Relaxed structures: I4/mmm In(101) on Pm-3m LaB6(111)

3 cells of In(101) on 1 of LaB6(111), with [13-1] along [10-1]; the film is strained by +2.4% and +1.8% in the plane and −3.5% along its normal. The learned potential PET-MAD placed the film on the substrate, for up to three pairs of terminations. DFT then relaxed up to 6 Å on each side of the interface, with the rest of the substrate held and the rest of the film rigid, and the same atoms of each slab alone.

The interface (B30In15La5), relaxed in r2SCAN+rVV10:
50
Lattice="5.8659 0 0 -2.9329 5.08 0 0 0 36" pbc="T T F"
B 0.809 0.465 6.513
B 5.06 0.463 6.518
B 2.936 4.149 6.515
La -0.007 3.385 6.923
B 2.072 1.197 7.245
B 3.797 1.196 7.245
B 2.934 2.686 7.24
B 2.933 0.692 8.727
B 2.064 2.196 8.724
B 3.8 2.195 8.725
La -2.93 5.074 9.281
B -0.881 2.88 9.701
B 0.879 2.88 9.7
B -0.002 4.404 9.702
B 0 2.37 11.145
B -0.881 3.895 11.145
B 0.881 3.895 11.145
La 2.933 1.693 11.624
B 0.003 1.016 12.112
B -2.054 4.571 12.113
B 2.053 4.572 12.113
B 0.885 0.503 13.547
B 4.988 0.513 13.544
B 2.93 4.063 13.548
La 0.002 3.382 14.036
B 2.061 1.178 14.516
B 3.817 1.193 14.513
B 2.927 2.707 14.517
B 2.952 0.674 15.965
B 2.055 2.182 15.972
B 3.808 2.207 15.97
La 2.929 5.076 16.362
B -0.852 2.938 16.841
B 0.817 2.864 16.841
B 0.049 4.344 16.829
In 0.994 1.692 19.205
In 3.884 3.272 19.19
In 0.925 5.024 19.177
In 0.013 3.426 21.776
In 0.045 0.029 21.891
In 2.958 1.729 21.909
In 2.01 0.073 24.465
In -0.923 1.767 24.465
In 2.01 3.46 24.465
In 3.977 0.05 27.006
In 1.044 1.744 27.006
In -1.889 3.437 27.006
In 0.077 0.048 29.649
In 3.01 1.741 29.649
In 0.077 3.435 29.649

The strained slab of I4/mmm In(101) alone (In15), relaxed in r2SCAN+rVV10:
15
Lattice="5.8659 0 0 -2.9329 5.08 0 0 0 24" pbc="T T F"
In 3.922 0.089 6.828
In 0.989 1.782 6.828
In -1.944 3.476 6.828
In 0.018 0.079 9.488
In 2.951 1.772 9.488
In 0.018 3.465 9.488
In 1.978 0.066 11.995
In -0.955 1.759 11.995
In 1.978 3.452 11.995
In 3.945 0.043 14.535
In 1.012 1.736 14.535
In -1.921 3.429 14.535
In 0.046 0.04 17.178
In 2.979 1.734 17.178
In 0.046 3.427 17.178
